Relaxed structures from a DFT study of the etch step (*O)3Si(OH) + HCl(g) → (*O)2SiCl(OH) + *OH (HCl breaking the Si-O back bond) on amorphous SiO2 with 2.1 OSiMe3 and 2.1 OH per nm²

They can include metastable forms, forms that only their symmetry keeps from distorting, and reference structures, such as a clean host or a free molecule. Many lattices were held, and may come from another functional. Learned potentials proposed many of the starting structures, and made any amorphous part.

A slab (9 C, 36 H, 60 O and 32 Si atoms), relaxed in r2SCAN+rVV10 with the first 34 atoms held:
137
Lattice="12.0481 0 0 -0.1842 12.0409 0 0 0 27.5" pbc="T T F"
H 6.495 8.504 6
H 1.397 2.37 6.221
H 5.891 4.253 6.189
H 11.44 11.547 6.235
O 0.269 11.591 6.618
O 0.771 2.226 6.933
O 8.161 3.645 7.092
H 10.633 4.226 7.212
Si 6.606 3.958 7.436
Si 6.571 8.685 7.449
Si 0.771 0.764 7.654
O 7.192 10.182 7.743
H 2.94 4.14 7.884
Si 9.444 3.98 8.027
O 5.941 2.668 8.148
O 7.549 7.546 8.092
O 5.076 8.57 8.086
O 2.237 0.405 8.21
O 6.488 5.182 8.481
O 9.145 0.083 8.704
O 11.695 0.874 8.784
O 9.067 5.368 8.81
O 3.884 10.753 8.875
O 9.703 2.679 8.951
Si 7.654 6.183 8.968
Si 7.948 10.878 9
Si 3.326 0.06 9.347
Si 10.2 1.178 9.301
Si 4.285 9.267 9.312
O 8.806 9.659 9.647
O 2.968 8.441 9.835
O 6.863 11.426 10.101
O 5.329 9.28 10.562
O 2.308 11.819 10.685
Si 3.029 4.286 9.32
O 3.063 5.885 9.424
O 4.477 1.156 9.66
Si 5.366 2.509 9.66
O 4.387 3.736 10.001
O 1.811 3.572 10.122
O 7.346 6.414 10.542
Si 2.864 7.006 10.537
O 6.557 2.618 10.762
O 10.346 1.098 10.909
O 1.391 6.749 11.173
Si 9.176 9.494 11.222
O 10.643 10.066 11.508
Si 1.328 3.292 11.646
O 11.759 3.252 11.555
O 4.127 7.018 11.568
O 9.029 7.974 11.697
Si 7.081 11.506 11.707
O 9.06 3.187 11.757
Si 10.466 2.365 11.928
Si 4.982 8.374 11.908
Si 7.622 2.454 11.968
Si 7.711 7.066 11.975
Si 1.993 0.269 12.139
O 7.95 0.873 12.064
O 8.122 10.349 12.112
O 1.987 1.906 12.209
O 0.294 11.836 12.382
O 6.418 7.933 12.499
O 1.757 4.572 12.581
Si 1.154 6.095 12.638
O 5.81 11.378 12.705
Si 11.357 10.65 12.832
O 4.018 9.224 12.886
O 8.095 6.034 13.15
O 11.692 6.045 13.223
O 2.708 11.553 13.258
O 10.701 1.881 13.448
O 7.087 2.855 13.445
O 0.13 9.397 13.436
O 1.882 7.2 13.598
O 10.273 11.316 13.865
Si 3.336 10.223 13.961
Si 1.065 8.42 14.333
Si 5.865 11.385 14.357
Si 10.23 0.769 14.52
H 7.948 10.535 14.456
H 2.584 3.175 14.631
Si 8.387 6.46 14.715
O 8.671 1.09 14.839
Si 7.297 1.966 14.799
O 6.112 0.868 14.884
Si 11.464 6.171 14.857
O 8.365 8.066 14.887
O 2.246 9.409 14.86
O 7.09 10.465 14.895
O 4.509 10.74 14.94
H 7.545 8.571 14.96
O 9.896 6.024 15.128
O 0.04 7.637 15.329
H 1.352 2.218 15.471
H 3.268 5.993 15.482
C 2.162 2.942 15.612
H 7.156 4.807 15.611
O 0.215 5.009 15.608
O 7.302 5.765 15.682
O 11.065 0.866 15.887
O 7.196 3 16.024
H 10.617 9.721 16.072
H 2.949 2.457 16.199
H 1.425 11.358 16.159
Si 1.544 4.479 16.452
C 2.862 5.793 16.478
H 2.485 6.737 16.884
H 9.252 10.464 16.898
C 10.333 10.292 16.958
H 3.696 5.474 17.113
C 1.059 11.665 17.142
Si 11.265 11.889 17.159
H 9.91 2.985 17.346
H 1.748 0.557 17.408
H 7.89 0.476 17.639
H 9.255 4.608 17.586
Si 7.469 2.929 17.681
H 10.507 9.645 17.826
C 9.192 3.57 17.93
H 1.369 10.898 17.859
H 6.207 0.84 18.024
H 6.254 5.036 18.08
C 7.241 1.156 18.199
H 0.107 3.448 18.169
C 0.971 4.116 18.184
H 5.185 3.637 18.304
C 6.197 4.018 18.478
H 0.673 5.032 18.704
C 10.954 0.633 18.771
H 9.885 0.845 18.83
H 1.762 3.64 18.771
H 11.496 1.561 18.966
H 9.504 3.537 18.978
H 7.455 1.02 19.263
H 6.353 4.07 19.559
H 11.013 11.977 19.58

A slab (9 C, 1 Cl, 37 H, 60 O and 32 Si atoms), relaxed in r2SCAN+rVV10 with the first 34 atoms held:
139
Lattice="12.0481 0 0 -0.1842 12.0409 0 0 0 27.5" pbc="T T F"
H 6.495 8.504 6
H 1.397 2.37 6.221
H 5.891 4.253 6.189
H 11.44 11.547 6.235
O 0.269 11.591 6.618
O 0.771 2.226 6.933
O 8.161 3.645 7.092
H 10.633 4.226 7.212
Si 6.606 3.958 7.436
Si 6.571 8.685 7.449
Si 0.771 0.764 7.654
O 7.192 10.182 7.743
H 2.94 4.14 7.884
Si 9.444 3.98 8.027
O 5.941 2.668 8.148
O 7.549 7.546 8.092
O 5.076 8.57 8.086
O 2.237 0.405 8.21
O 6.488 5.182 8.481
O 9.145 0.083 8.704
O 11.695 0.874 8.784
O 9.067 5.368 8.81
O 3.884 10.753 8.875
O 9.703 2.679 8.951
Si 7.654 6.183 8.968
Si 7.948 10.878 9
Si 3.326 0.06 9.347
Si 10.2 1.178 9.301
Si 4.285 9.267 9.312
O 8.806 9.659 9.647
O 2.968 8.441 9.835
O 6.863 11.426 10.101
O 5.329 9.28 10.562
O 2.308 11.819 10.685
Si 3.029 4.29 9.34
O 3.068 5.886 9.488
O 4.468 1.161 9.645
Si 5.372 2.497 9.666
O 4.395 3.729 10.005
O 1.809 3.599 10.165
O 7.318 6.446 10.52
Si 2.855 7.025 10.583
O 6.551 2.561 10.795
O 10.342 1.106 10.91
Si 9.103 9.51 11.247
O 1.398 6.765 11.253
O 10.549 10.14 11.526
O 11.737 3.247 11.599
O 4.101 7.082 11.633
Si 1.309 3.305 11.684
O 9.009 7.98 11.738
Si 7.012 11.51 11.695
O 9.023 3.149 11.834
Si 4.999 8.415 11.943
Si 10.448 2.343 11.962
Si 7.602 2.379 12.017
Si 7.691 7.058 11.956
Si 2.029 0.283 12.149
O 7.98 0.808 12.126
O 7.969 10.287 12.116
O 1.99 1.92 12.23
O 5.536 11.56 12.348
O 0.341 11.819 12.401
O 6.419 7.912 12.528
O 1.709 4.573 12.651
Si 1.158 6.111 12.726
Si 11.369 10.646 12.816
O 8.022 5.921 13.039
O 4.141 9.287 13.002
H 5.665 0.087 13.133
O 11.692 6.12 13.316
O 0.171 9.345 13.273
O 2.804 11.636 13.278
O 10.692 1.823 13.465
O 6.997 2.683 13.501
O 1.917 7.198 13.685
O 10.343 11.271 13.922
Si 3.393 10.302 14.009
Si 1.098 8.487 14.289
Si 10.26 0.721 14.562
Si 8.367 5.979 14.63
H 4.2 3.372 14.679
H 5.243 4.803 14.706
O 6.178 0.585 14.845
Si 7.279 1.793 14.841
O 9.689 6.909 14.828
O 2.217 9.515 14.817
O 8.711 1.06 14.948
Si 11.252 6.519 14.854
O 8.737 4.517 15.183
H 6.759 7.437 15.2
Cl 7.261 9.907 15.186
O 4.374 10.723 15.217
C 4.614 4.156 15.323
O 0.059 7.836 15.35
O 7.116 6.583 15.469
H 8.105 4.027 15.733
H 3.775 4.762 15.681
Si 5.815 11.237 15.678
O 11.598 5.303 15.832
O 11.133 0.849 15.901
O 6.97 2.717 16.136
H 10.655 9.752 16.277
H 1.456 11.215 16.407
Si 5.571 3.438 16.744
H 4.183 1.362 16.946
H 0.829 2.828 16.884
H 1.99 4.13 17.161
C 10.411 10.34 17.166
H 9.326 10.481 17.187
Si 11.298 11.971 17.247
H 1.79 0.67 17.344
O 5.952 11.417 17.274
C 1.095 11.745 17.292
Si 11.741 4.941 17.439
H 9.812 3.391 17.508
C 1.06 3.683 17.526
H 6.704 5.495 17.528
C 4.544 2.146 17.62
H 5.341 12.028 17.7
H 9.336 5.037 17.949
H 3.652 2.622 18.041
C 6.14 4.683 17.992
H 1.091 6.912 18.015
H 10.679 9.738 18.041
C 10.119 4.282 18.063
H 1.394 11.159 18.168
H 11.426 7.252 18.266
C 0.151 6.484 18.377
H 5.091 1.709 18.464
H 1.235 3.319 18.542
H 5.277 5.128 18.498
H 9.82 1.036 18.71
C 10.897 0.85 18.754
H 6.767 4.208 18.753
H 11.399 1.813 18.873
H 10.18 4.02 19.124
H 0.261 6.273 19.445
H 11.094 0.255 19.653

A slab (9 C, 1 Cl, 37 H, 60 O and 32 Si atoms), relaxed in r2SCAN+rVV10 with the first 34 atoms held:
139
Lattice="12.0481 0 0 -0.1842 12.0409 0 0 0 27.5" pbc="T T F"
H 6.495 8.504 6
H 1.397 2.37 6.221
H 5.891 4.253 6.189
H 11.44 11.547 6.235
O 0.269 11.591 6.618
O 0.771 2.226 6.933
O 8.161 3.645 7.092
H 10.633 4.226 7.212
Si 6.606 3.958 7.436
Si 6.571 8.685 7.449
Si 0.771 0.764 7.654
O 7.192 10.182 7.743
H 2.94 4.14 7.884
Si 9.444 3.98 8.027
O 5.941 2.668 8.148
O 7.549 7.546 8.092
O 5.076 8.57 8.086
O 2.237 0.405 8.21
O 6.488 5.182 8.481
O 9.145 0.083 8.704
O 11.695 0.874 8.784
O 9.067 5.368 8.81
O 3.884 10.753 8.875
O 9.703 2.679 8.951
Si 7.654 6.183 8.968
Si 7.948 10.878 9
Si 3.326 0.06 9.347
Si 10.2 1.178 9.301
Si 4.285 9.267 9.312
O 8.806 9.659 9.647
O 2.968 8.441 9.835
O 6.863 11.426 10.101
O 5.329 9.28 10.562
O 2.308 11.819 10.685
Si 3.029 4.288 9.34
O 3.079 5.885 9.492
O 4.481 1.145 9.654
Si 5.379 2.492 9.672
O 4.39 3.715 10.004
O 1.799 3.605 10.157
O 7.318 6.444 10.52
Si 2.848 7.024 10.582
O 6.549 2.549 10.808
O 10.336 1.106 10.909
O 1.388 6.763 11.242
Si 9.106 9.508 11.246
O 10.549 10.141 11.527
O 11.721 3.255 11.586
O 4.09 7.084 11.641
Si 1.292 3.313 11.675
O 9.013 7.977 11.732
Si 7.024 11.512 11.7
O 9.007 3.14 11.845
H 4.864 11.185 11.841
Si 5.002 8.401 11.946
Si 10.437 2.345 11.963
Si 7.585 2.369 12.049
Si 7.697 7.053 11.958
Si 2.014 0.292 12.148
O 7.973 10.283 12.115
O 7.979 0.8 12.151
O 1.975 1.926 12.216
O 5.555 11.6 12.366
O 0.331 11.822 12.392
O 6.421 7.908 12.521
O 1.7 4.577 12.64
Si 1.152 6.116 12.72
Si 11.363 10.651 12.82
O 8.031 5.926 13.047
O 4.154 9.342 12.959
O 11.691 6.129 13.318
O 0.172 9.353 13.273
O 2.804 11.635 13.257
O 10.704 1.824 13.461
O 6.993 2.678 13.53
O 1.921 7.207 13.666
O 10.343 11.279 13.927
Si 3.403 10.322 14.016
Si 1.104 8.492 14.281
Si 10.267 0.732 14.568
Si 8.383 5.994 14.638
H 4.281 3.391 14.713
H 5.234 4.882 14.804
O 9.701 6.935 14.826
O 2.231 9.513 14.8
Si 7.282 1.802 14.884
Si 11.259 6.529 14.859
O 6.185 0.624 14.999
O 8.725 1.077 14.955
Cl 7.27 9.93 15.149
O 8.768 4.535 15.175
O 4.375 10.721 15.223
H 6.893 7.524 15.344
O 0.076 7.841 15.349
C 4.639 4.175 15.389
O 7.138 6.602 15.483
H 8.141 4.025 15.718
Si 5.811 11.236 15.706
H 3.761 4.714 15.76
O 11.607 5.313 15.834
O 11.157 0.861 15.897
O 7.033 2.786 16.157
H 10.667 9.775 16.274
H 1.495 11.221 16.359
Si 5.627 3.466 16.792
H 0.953 2.905 16.905
H 4.269 1.379 16.983
H 2.041 4.256 17.246
C 10.446 10.361 17.169
H 9.363 10.515 17.212
C 1.146 11.755 17.246
Si 11.349 11.984 17.236
H 1.842 0.68 17.287
O 5.919 11.27 17.319
Si 11.739 4.951 17.444
H 9.879 3.317 17.452
C 1.118 3.763 17.563
H 6.742 5.534 17.568
C 4.642 2.144 17.672
H 5.291 11.835 17.78
H 9.326 4.931 17.918
C 10.14 4.208 18.03
C 6.185 4.72 18.036
H 10.724 9.753 18.037
H 3.765 2.597 18.144
H 0.962 7 18.054
H 1.458 11.173 18.12
H 11.275 7.238 18.262
C 0.04 6.518 18.391
H 5.235 1.681 18.469
H 5.32 5.158 18.544
H 1.267 3.394 18.583
C 11.003 0.859 18.765
H 9.928 1.064 18.76
H 6.818 4.252 18.797
H 11.526 1.811 18.876
H 10.197 3.927 19.086
H 0.135 6.312 19.462
H 11.221 0.251 19.649

A slab (9 C, 1 Cl, 37 H, 60 O and 32 Si atoms), relaxed in r2SCAN+rVV10 with the first 34 atoms held:
139
Lattice="12.0481 0 0 -0.1842 12.0409 0 0 0 27.5" pbc="T T F"
H 6.495 8.504 6
H 1.397 2.37 6.221
H 5.891 4.253 6.189
H 11.44 11.547 6.236
O 0.269 11.59 6.618
O 0.771 2.226 6.933
O 8.161 3.645 7.092
H 10.634 4.226 7.212
Si 6.606 3.958 7.436
Si 6.571 8.685 7.449
Si 0.771 0.764 7.654
O 7.192 10.182 7.744
H 2.94 4.14 7.884
Si 9.444 3.98 8.027
O 5.941 2.668 8.148
O 7.549 7.546 8.092
O 5.076 8.57 8.086
O 2.237 0.405 8.21
O 6.488 5.182 8.481
O 9.145 0.083 8.704
O 11.695 0.874 8.784
O 9.067 5.368 8.81
O 3.884 10.753 8.875
O 9.703 2.679 8.951
Si 7.654 6.183 8.968
Si 7.948 10.878 9
Si 3.326 0.06 9.346
Si 10.2 1.178 9.301
Si 4.285 9.267 9.312
O 8.806 9.659 9.647
O 2.968 8.441 9.835
O 6.863 11.426 10.101
O 5.329 9.28 10.562
O 2.308 11.819 10.685
Si 3.017 4.294 9.342
O 3.073 5.889 9.499
O 4.479 1.152 9.654
Si 5.37 2.501 9.672
O 4.377 3.722 10.002
O 1.788 3.619 10.169
O 7.317 6.443 10.524
Si 2.862 7.03 10.592
O 6.526 2.59 10.827
O 10.35 1.112 10.908
Si 9.181 9.485 11.218
O 1.41 6.777 11.269
O 10.654 10.073 11.441
O 11.728 3.249 11.63
O 4.106 7.095 11.646
Si 1.3 3.315 11.692
O 9.033 7.964 11.714
Si 7.104 11.49 11.688
O 9.015 3.163 11.852
Si 4.997 8.432 11.948
Si 10.434 2.344 11.969
Si 7.591 2.386 12.038
Si 7.693 7.074 11.954
Si 2.036 0.296 12.148
O 8.004 0.83 12.051
O 8.125 10.323 12.123
O 1.993 1.931 12.223
O 0.344 11.835 12.391
O 6.441 7.972 12.509
O 5.728 11.37 12.514
O 1.7 4.579 12.664
Si 1.164 6.123 12.74
Si 11.423 10.607 12.753
O 4.152 9.307 13.024
O 7.995 5.973 13.082
O 0.254 9.332 13.215
H 5.89 10.735 13.23
O 11.695 6.17 13.311
O 2.801 11.641 13.274
O 10.657 1.789 13.467
O 7.03 2.624 13.552
O 1.945 7.185 13.713
O 10.338 11.19 13.832
Si 3.385 10.327 14.031
Si 1.132 8.492 14.288
Si 10.249 0.625 14.503
Si 8.349 6.166 14.67
H 7.751 10.379 14.699
Si 11.247 6.588 14.846
O 9.711 7.052 14.781
O 2.225 9.528 14.839
O 6.821 10.161 14.84
O 8.675 0.861 14.875
Si 7.315 1.755 14.909
H 4.466 3.526 14.972
H 5.41 5.025 15.069
H 6.851 7.787 15.095
O 6.142 0.675 15.166
O 4.357 10.738 15.246
O 0.069 7.895 15.344
O 8.726 4.777 15.352
O 7.136 6.93 15.433
H 1.874 3.509 15.58
Si 5.832 11.19 15.644
H 8.12 4.087 15.673
C 4.867 4.281 15.657
O 11.111 0.708 15.85
O 11.565 5.384 15.837
H 4.016 4.789 16.121
H 0.563 2.528 16.241
O 7.244 2.771 16.169
H 10.425 9.649 16.177
C 1.296 3.301 16.487
H 2.335 6.422 16.662
H 1.211 10.899 16.75
H 8.988 10.464 16.834
Si 5.934 3.506 16.964
C 10.05 10.257 17.004
Si 0.459 4.848 17.084
H 1.988 2.896 17.233
Si 11.018 11.832 17.243
H 4.452 1.528 17.275
C 1.718 6.151 17.525
H 1.518 0.381 17.639
H 7.194 5.55 17.592
Cl 6.136 10.995 17.635
C 0.767 11.49 17.556
C 4.975 2.237 17.923
H 1.24 7.066 17.887
H 10.105 9.641 17.909
C 6.691 4.739 18.123
H 10.528 3.895 18.189
H 9.429 1.113 18.337
H 2.39 5.789 18.312
H 4.22 2.753 18.527
C 11.354 4.538 18.509
H 0.906 10.931 18.488
C 10.441 0.795 18.61
H 5.611 1.67 18.607
H 5.912 5.188 18.749
H 11.027 1.691 18.823
H 7.415 4.256 18.786
H 10.921 5.478 18.865
H 11.854 4.058 19.355
H 10.369 0.212 19.534
